Relaxed structures from a DFT study of S on As's site at the Ga core of the 90° Shockley partial in GaAs (F-43m)

They can include metastable forms and reference structures, such as a clean host or a free molecule. Learned potentials proposed many of the starting structures, and made any amorphous part.

The defect in the dipole's cell (As287Ga288S, charge +1), relaxed in r2SCAN:
576
Lattice="19.6274 -19.6999 0.0151 21.968 19.6999 -0.0305 0 0 16.0337" pbc="T T T"
Ga 22.72 -15.992 0.016
As 15.68 -13.527 0.01
Ga 18.001 -12.705 0.011
As 10.981 -10.247 0.022
As 17.97 -10.246 0.008
Ga 20.291 -9.432 0.005
As 20.327 -6.974 0.005
As 27.204 -6.992 -0.002
Ga 22.645 -6.153 0.002
Ga 29.507 -6.203 0.017
Ga 8.591 -6.121 0.017
Ga 15.707 -6.138 0
As 22.767 -3.693 0
As 29.564 -3.745 0.012
As 8.503 -3.647 0.035
Ga 3.808 -2.87 0.031
Ga 18.196 -2.867 0
As 18.534 -0.423 -0.001
Ga 1.116 0.425 0.007
As 35.446 2.829 0.003
As 21.142 2.871 -0.005
Ga 16.638 3.746 -0.002
Ga 23.473 3.708 -0.007
Ga 37.756 3.715 -0.012
As 30.602 6.107 0.031
As 16.708 6.181 0.004
As 23.583 6.163 -0.003
Ga 19.003 6.989 -0.003
Ga 25.912 6.976 0.001
Ga 32.938 6.962 0
As 12.132 9.404 -0.015
As 19.024 9.436 0.002
As 25.948 9.439 -0.001
Ga 14.429 10.2 0.025
Ga 21.321 10.264 -0.006
Ga 28.272 10.258 0.01
As 21.283 12.72 -0.01
As 28.245 12.727 -0.002
Ga 16.688 13.461 -0.01
Ga 23.585 13.542 -0.01
As 23.473 16 -0.021
Ga 18.849 16.799 -0.02
As 3.478 -0.416 0.077
Ga 7.927 0.406 0.076
Ga 30.587 3.621 0.085
As 14.404 12.64 0.067
Ga 31.874 -3.017 0.215
Ga 13.88 0.611 0.26
As 32.432 -0.626 0.725
Ga 11.633 0.61 1.307
As 34.726 -0.617 1.741
Ga 12.181 -6.052 1.944
As 12.243 -3.569 1.858
As 28.793 -0.476 1.948
Ga 24.329 0.426 1.932
As 10.963 2.929 1.895
Ga 8.705 7.008 1.943
As 16.983 -16.814 2.01
Ga 19.285 -15.981 2.016
As 19.17 -13.53 2.011
As 26.049 -13.515 1.982
Ga 14.471 -12.74 2.016
Ga 21.475 -12.712 2.009
As 14.467 -10.258 2.01
As 21.441 -10.259 2.005
As 28.307 -10.262 1.986
Ga 30.617 -9.512 1.999
Ga 9.815 -9.386 2.029
Ga 16.802 -9.43 2.014
Ga 23.744 -9.434 2.005
As 30.607 -7.084 2.006
As 16.842 -6.962 2.019
As 23.772 -6.982 2.004
As 9.827 -6.889 2.018
Ga 19.18 -6.151 2.011
Ga 26.076 -6.176 1.999
As 5.019 -3.678 2.036
As 19.309 -3.691 2.016
As 26.169 -3.719 1.997
Ga 35.107 -3.037 2.007
Ga 21.647 -2.858 2.001
Ga 28.472 -2.934 2.012
Ga 14.691 -2.806 1.978
As 21.973 -0.41 1.983
Ga 17.498 0.413 2.028
Ga 39.28 0.435 1.965
As 4.231 2.875 2.004
As 17.715 2.868 2.002
As 24.637 2.873 1.986
Ga 34.155 3.577 2.008
Ga 6.486 3.745 1.961
Ga 20.019 3.698 2.002
Ga 27.009 3.67 1.997
Ga 13.21 3.818 1.968
As 27.088 6.14 2
As 34.101 6.078 1.995
As 13.269 6.235 1.999
As 20.127 6.153 2.002
Ga 29.436 6.944 2.041
Ga 15.575 6.982 2.008
Ga 22.435 6.985 2.002
As 15.582 9.417 2.024
As 22.471 9.444 2.001
As 29.462 9.434 2.015
Ga 17.871 10.239 2.007
Ga 24.785 10.267 2.002
As 17.833 12.687 2.006
As 24.758 12.729 1.998
Ga 20.117 13.523 1.996
Ga 27.075 13.56 2.008
As 20.006 15.978 1.983
Ga 22.284 16.818 1.982
As 21.974 19.277 1.976
Ga 32.892 -6.305 2.114
Ga 7.332 -2.801 2.084
As 15.203 -0.396 2.055
Ga 4.638 0.434 2.081
As 31.709 2.774 2.137
As 32.856 -3.874 2.239
As 7.01 -0.348 2.197
Ga 31.036 0.398 2.454
As 11.752 -0.363 3.633
Ga 11.191 -2.749 3.917
As 38.083 -0.427 3.91
Ga 27.648 0.405 3.903
Ga 35.697 0.418 3.877
Ga 9.856 3.804 3.925
As 9.847 6.233 3.939
As 20.436 -16.822 4.019
Ga 22.724 -15.989 4.026
As 15.676 -13.539 4.015
As 22.618 -13.541 4.013
Ga 17.999 -12.715 4.014
Ga 24.911 -12.726 4.004
As 10.981 -10.256 4.027
As 17.972 -10.256 4.013
As 24.868 -10.28 4.004
Ga 27.163 -9.48 3.995
Ga 13.305 -9.385 4.006
Ga 20.292 -9.439 4.01
As 20.33 -6.982 4.009
As 27.161 -7.047 4.003
As 13.324 -6.895 3.985
Ga 29.47 -6.336 4.01
Ga 22.643 -6.154 4.006
Ga 15.683 -6.107 4.02
Ga 8.67 -6.003 4.032
As 29.463 -3.92 4
As 36.238 -3.768 4.031
As 22.763 -3.699 4.002
As 15.779 -3.641 4.029
As 8.698 -3.493 4.039
Ga 3.777 -2.881 4.026
Ga 25.077 -2.876 3.997
Ga 18.164 -2.848 4.016
As 3.439 -0.426 4.023
As 25.349 -0.423 3.972
Ga 1.123 0.425 3.997
Ga 14.053 0.398 4.046
Ga 20.872 0.421 4.02
As 28.15 2.829 4.024
As 14.283 2.87 3.954
As 21.154 2.871 4.002
As 35.416 2.861 3.995
As 7.572 2.997 3.988
Ga 16.58 3.683 4
Ga 23.486 3.702 3.995
Ga 37.753 3.703 3.977
As 16.681 6.137 4.01
As 23.595 6.164 4
Ga 32.939 6.948 4.008
Ga 12.139 7.016 4.001
Ga 18.981 6.959 4.005
Ga 25.925 6.986 4.002
As 12.13 9.442 4.008
As 19.01 9.412 4.006
As 25.969 9.456 4.002
Ga 14.44 10.193 4.037
Ga 21.307 10.248 4.005
Ga 28.299 10.297 4.012
As 21.27 12.704 4
As 28.306 12.783 4.003
Ga 16.69 13.481 4.018
Ga 23.569 13.529 3.999
As 23.452 15.984 3.989
Ga 18.852 16.819 3.98
As 18.52 -0.405 4.072
Ga 30.57 3.613 4.132
As 30.596 6.1 4.073
As 14.424 12.622 4.077
Ga 31.671 -3.045 4.243
Ga 8.073 0.614 4.292
As 31.157 -0.639 4.771
Ga 10.312 0.601 5.328
As 28.854 -0.623 5.762
As 34.785 -0.478 5.927
Ga 39.249 0.423 5.928
As 10.94 2.923 5.903
As 16.957 -16.822 6.016
Ga 19.267 -15.992 6.02
As 19.16 -13.538 6.021
As 26.046 -13.505 6.023
Ga 14.508 -12.698 6.019
Ga 21.467 -12.719 6.018
As 21.432 -10.265 6.017
As 28.311 -10.26 5.999
As 14.485 -10.23 6.007
Ga 30.612 -9.484 6.028
Ga 9.816 -9.392 6.031
Ga 16.817 -9.42 6.015
Ga 23.735 -9.446 6.007
As 30.606 -7.055 6.037
As 16.855 -6.961 6.01
As 23.758 -6.996 6.011
As 9.828 -6.899 6.031
Ga 19.19 -6.151 6.012
Ga 26.063 -6.205 6.009
Ga 12.175 -6.051 6.009
As 26.13 -3.758 6.01
As 4.997 -3.703 6.017
As 19.318 -3.696 6.008
As 12.229 -3.563 6.007
Ga 28.428 -3.028 5.985
Ga 21.655 -2.864 6.008
Ga 35.082 -2.943 6.018
Ga 7.3 -2.811 6.018
As 21.986 -0.417 6.017
Ga 24.306 0.437 5.997
As 4.231 2.878 6.013
As 17.694 2.865 6.01
As 24.62 2.882 6.008
Ga 13.232 3.714 5.968
Ga 20.013 3.686 6.003
Ga 26.976 3.698 6.001
Ga 34.235 3.694 6.038
Ga 6.494 3.757 6.016
As 20.122 6.145 6.008
As 13.257 6.162 5.989
As 27.077 6.159 6.014
As 34.154 6.158 6.012
Ga 8.71 7.003 5.96
Ga 15.556 6.958 6.016
Ga 22.433 6.974 6.004
Ga 29.42 6.972 6.049
As 15.575 9.399 6.037
As 22.468 9.432 6.006
As 29.457 9.449 6.023
Ga 17.869 10.219 6.011
Ga 24.782 10.254 6.005
As 17.839 12.665 6.01
As 24.749 12.713 6
Ga 20.115 13.527 6.002
Ga 27.063 13.542 5.999
As 20.003 15.986 5.989
Ga 22.283 16.825 5.99
As 21.973 19.285 5.965
Ga 32.901 -6.292 6.092
Ga 14.643 -2.779 6.056
As 6.747 -0.4 6.099
Ga 4.469 0.418 6.057
Ga 17.325 0.421 6.07
As 32.87 -3.857 6.172
As 14.93 -0.33 6.195
As 31.91 2.826 6.152
Ga 32.555 0.444 6.459
As 10.196 -0.388 7.637
Ga 10.816 -2.774 7.914
As 25.508 -0.421 7.938
Ga 27.9 0.418 7.897
Ga 35.935 0.394 7.885
Ga 9.873 3.775 7.92
As 20.427 -16.823 8.025
Ga 22.714 -15.989 8.02
As 15.68 -13.528 8.027
As 22.622 -13.535 8.022
Ga 18.001 -12.706 8.028
Ga 24.906 -12.679 8.013
As 10.98 -10.245 8.041
As 17.97 -10.247 8.024
As 24.881 -10.237 8.014
Ga 13.314 -9.411 8.016
Ga 20.291 -9.432 8.022
Ga 27.185 -9.439 8.003
As 20.326 -6.974 8.022
As 27.204 -6.991 8.015
As 13.355 -6.938 7.992
Ga 22.645 -6.153 8.017
Ga 29.508 -6.203 8.034
Ga 8.593 -6.116 8.035
Ga 15.705 -6.137 8.018
As 36.23 -3.794 8.005
As 8.504 -3.659 8.033
As 15.832 -3.681 8.011
As 22.767 -3.693 8.016
As 29.565 -3.745 8.028
Ga 3.803 -2.868 8.027
Ga 18.193 -2.866 8.017
Ga 25.086 -2.864 8.009
As 18.531 -0.422 8.018
As 38.234 -0.434 7.97
Ga 1.101 0.42 8.037
Ga 20.854 0.422 8.001
As 35.446 2.83 8.021
As 7.63 2.881 7.997
As 21.141 2.87 8.012
As 28.186 2.858 7.983
As 14.359 3.001 8.005
Ga 23.472 3.707 8.01
Ga 37.756 3.715 8.005
Ga 16.642 3.751 8.015
As 30.602 6.108 8.048
As 9.842 6.206 7.957
As 16.711 6.185 8.021
As 23.582 6.162 8.014
Ga 12.141 6.98 7.989
Ga 19.004 6.99 8.014
Ga 25.911 6.974 8.019
Ga 32.937 6.964 8.018
As 12.135 9.41 8.002
As 19.023 9.436 8.019
As 25.946 9.436 8.015
Ga 14.431 10.204 8.041
Ga 21.319 10.262 8.01
Ga 28.271 10.258 8.027
As 21.279 12.718 8.007
As 28.246 12.723 8.01
Ga 16.689 13.463 8.007
Ga 23.58 13.541 8.004
As 23.469 15.997 7.994
Ga 18.85 16.8 7.998
As 3.442 -0.418 8.092
Ga 7.914 0.406 8.079
Ga 30.587 3.621 8.102
As 14.406 12.643 8.085
Ga 31.875 -3.017 8.232
Ga 13.891 0.619 8.284
As 32.434 -0.626 8.741
Ga 11.644 0.618 9.309
As 34.727 -0.616 9.758
As 12.242 -3.563 9.869
Ga 24.329 0.426 9.948
As 10.97 2.935 9.906
As 16.983 -16.813 10.029
Ga 19.285 -15.981 10.031
As 19.17 -13.53 10.029
As 26.047 -13.507 10.002
Ga 14.471 -12.74 10.033
Ga 21.475 -12.712 10.025
As 14.467 -10.258 10.026
As 21.441 -10.259 10.023
As 28.308 -10.26 10.003
Ga 30.617 -9.511 10.016
Ga 16.803 -9.43 10.031
Ga 23.743 -9.433 10.021
As 30.608 -7.084 10.024
As 16.843 -6.962 10.035
As 23.772 -6.981 10.02
As 9.828 -6.884 10.038
Ga 19.181 -6.151 10.028
Ga 26.077 -6.175 10.016
Ga 12.181 -6.046 9.963
As 5.02 -3.676 10.037
As 19.309 -3.691 10.032
As 26.169 -3.718 10.014
Ga 35.107 -3.036 10.025
Ga 21.647 -2.858 10.017
Ga 28.473 -2.933 10.029
Ga 14.689 -2.807 9.996
As 28.793 -0.475 9.964
As 21.973 -0.41 10
Ga 17.499 0.413 10.05
Ga 39.28 0.435 9.994
As 4.232 2.879 10.007
As 17.716 2.869 10.02
As 24.637 2.874 10.003
Ga 34.155 3.578 10.026
Ga 20.02 3.698 10.02
Ga 27.01 3.671 10.014
Ga 6.486 3.755 9.968
Ga 13.214 3.823 9.982
As 27.089 6.141 10.017
As 34.101 6.079 10.012
As 13.271 6.239 10.015
As 20.128 6.153 10.019
Ga 8.704 7.01 9.957
Ga 15.577 6.984 10.025
Ga 22.435 6.986 10.019
As 15.583 9.419 10.041
As 22.472 9.444 10.018
As 29.463 9.435 10.032
Ga 17.872 10.24 10.024
Ga 24.785 10.268 10.017
As 17.834 12.688 10.024
As 24.759 12.73 10.012
Ga 20.118 13.524 10.013
Ga 27.075 13.562 10.014
As 20.007 15.979 10.001
Ga 22.285 16.819 9.997
As 21.974 19.277 10.012
Ga 9.815 -9.382 10.051
Ga 32.892 -6.305 10.131
Ga 7.333 -2.798 10.068
As 15.204 -0.397 10.079
Ga 4.638 0.438 10.066
Ga 29.436 6.945 10.058
As 7.009 -0.349 10.227
As 31.709 2.774 10.155
As 32.856 -3.873 10.257
Ga 31.036 0.398 10.47
As 11.738 -0.348 11.649
Ga 11.208 -2.737 11.931
As 38.078 -0.429 11.932
Ga 27.648 0.405 11.919
Ga 35.692 0.418 11.896
Ga 9.851 3.791 11.933
As 20.44 -16.82 12.036
Ga 22.728 -15.991 12.029
As 15.676 -13.539 12.032
As 22.62 -13.543 12.031
Ga 17.999 -12.714 12.03
Ga 24.909 -12.719 12.018
As 10.982 -10.257 12.045
As 17.972 -10.256 12.029
As 24.867 -10.275 12.022
Ga 27.163 -9.479 12.012
Ga 13.306 -9.385 12.023
Ga 20.292 -9.439 12.027
As 20.33 -6.982 12.026
As 27.161 -7.046 12.021
As 13.326 -6.895 12
Ga 29.47 -6.336 12.027
Ga 22.644 -6.154 12.023
Ga 15.685 -6.108 12.037
As 29.462 -3.921 12.017
As 36.238 -3.769 12.049
As 22.763 -3.699 12.019
As 15.782 -3.642 12.045
As 8.701 -3.464 12.04
Ga 3.784 -2.879 12.022
Ga 25.077 -2.876 12.014
Ga 18.166 -2.848 12.034
As 3.478 -0.422 12.04
As 25.349 -0.423 11.989
Ga 1.14 0.43 12.026
Ga 20.875 0.421 12.038
As 28.15 2.829 12.041
As 14.284 2.873 11.97
As 21.155 2.873 12.019
As 35.416 2.861 12.013
As 7.559 2.98 12.001
Ga 16.582 3.685 12.018
Ga 23.487 3.704 12.012
Ga 37.753 3.704 11.995
As 16.682 6.139 12.028
As 9.842 6.222 11.954
As 23.597 6.166 12.017
Ga 32.94 6.948 12.026
Ga 12.135 7.01 12.017
Ga 18.982 6.961 12.022
Ga 25.927 6.988 12.019
As 12.128 9.437 12.025
As 19.013 9.414 12.024
As 25.971 9.46 12.018
Ga 21.31 10.251 12.022
Ga 28.301 10.3 12.028
As 21.274 12.708 12.017
As 28.307 12.79 12.015
Ga 16.689 13.479 12.035
Ga 23.575 13.533 12.012
As 23.457 15.989 12.004
Ga 18.851 16.819 11.997
Ga 8.669 -5.998 12.053
As 18.524 -0.405 12.091
Ga 14.048 0.405 12.063
Ga 30.57 3.613 12.149
As 30.597 6.1 12.09
Ga 14.438 10.19 12.053
As 14.423 12.619 12.095
Ga 31.671 -3.045 12.26
Ga 8.087 0.59 12.292
As 31.156 -0.64 12.788
Ga 10.316 0.589 13.371
As 28.853 -0.623 13.778
As 34.779 -0.48 13.944
Ga 39.249 0.424 13.945
As 10.931 2.916 13.917
As 16.96 -16.821 14.033
Ga 19.27 -15.989 14.036
As 19.16 -13.536 14.038
As 26.046 -13.496 14.038
Ga 14.508 -12.698 14.036
Ga 21.468 -12.72 14.035
As 21.433 -10.266 14.034
As 28.311 -10.262 14.016
As 14.486 -10.231 14.023
Ga 30.612 -9.486 14.045
Ga 9.817 -9.392 14.048
Ga 16.818 -9.421 14.032
Ga 23.734 -9.444 14.025
As 16.857 -6.962 14.027
As 23.758 -6.995 14.029
As 9.829 -6.896 14.048
Ga 19.191 -6.151 14.029
Ga 26.062 -6.205 14.026
Ga 12.18 -6.053 14.025
As 26.129 -3.758 14.027
As 4.995 -3.67 14.034
As 19.32 -3.696 14.025
As 12.234 -3.564 14.02
Ga 28.428 -3.028 14.002
Ga 7.315 -2.86 14.034
Ga 21.656 -2.864 14.025
Ga 35.08 -2.944 14.035
As 21.989 -0.417 14.034
Ga 24.308 0.438 14.014
As 4.243 2.888 14.029
As 17.696 2.866 14.027
As 24.621 2.883 14.025
Ga 13.23 3.707 13.984
Ga 20.015 3.689 14.021
Ga 26.977 3.699 14.018
Ga 6.501 3.772 14.023
As 20.125 6.149 14.025
As 13.252 6.155 14.006
As 27.078 6.16 14.03
As 34.155 6.157 14.028
Ga 8.714 7.001 13.976
Ga 15.553 6.954 14.033
Ga 22.437 6.98 14.021
As 22.475 9.441 14.023
As 29.457 9.451 14.04
Ga 17.868 10.217 14.028
Ga 24.79 10.264 14.022
As 17.84 12.664 14.027
As 24.762 12.731 14.017
Ga 20.117 13.528 14.019
Ga 27.082 13.555 14.015
As 20.007 15.987 14.006
Ga 22.288 16.825 14.007
As 21.978 19.285 13.982
As 30.605 -7.056 14.054
Ga 32.9 -6.293 14.109
Ga 14.651 -2.779 14.072
S 6.739 -0.405 14.141
Ga 4.476 0.435 14.077
Ga 17.327 0.422 14.087
Ga 34.235 3.694 14.055
Ga 29.421 6.972 14.066
As 15.573 9.396 14.054
As 32.869 -3.859 14.189
As 14.929 -0.33 14.209
As 31.909 2.825 14.169
Ga 32.552 0.443 14.476
As 10.184 -0.407 15.647
Ga 10.829 -2.796 15.934
Ga 27.901 0.418 15.914
Ga 35.931 0.393 15.898
Ga 9.87 3.761 15.94
As 20.432 -16.821 16.041
As 22.624 -13.538 16.038
Ga 24.906 -12.679 16.033
As 24.881 -10.237 16.031
Ga 13.316 -9.414 16.032
Ga 27.185 -9.439 16.02
As 13.357 -6.94 16.008
As 36.229 -3.796 16.021
As 15.835 -3.682 16.029
Ga 25.087 -2.864 16.026
As 25.508 -0.422 15.955
As 38.228 -0.436 15.981
Ga 20.856 0.422 16.017
As 7.616 2.867 15.998
As 28.186 2.857 15.999
As 14.352 2.993 16.023
As 9.836 6.195 15.975
Ga 12.137 6.973 16.008
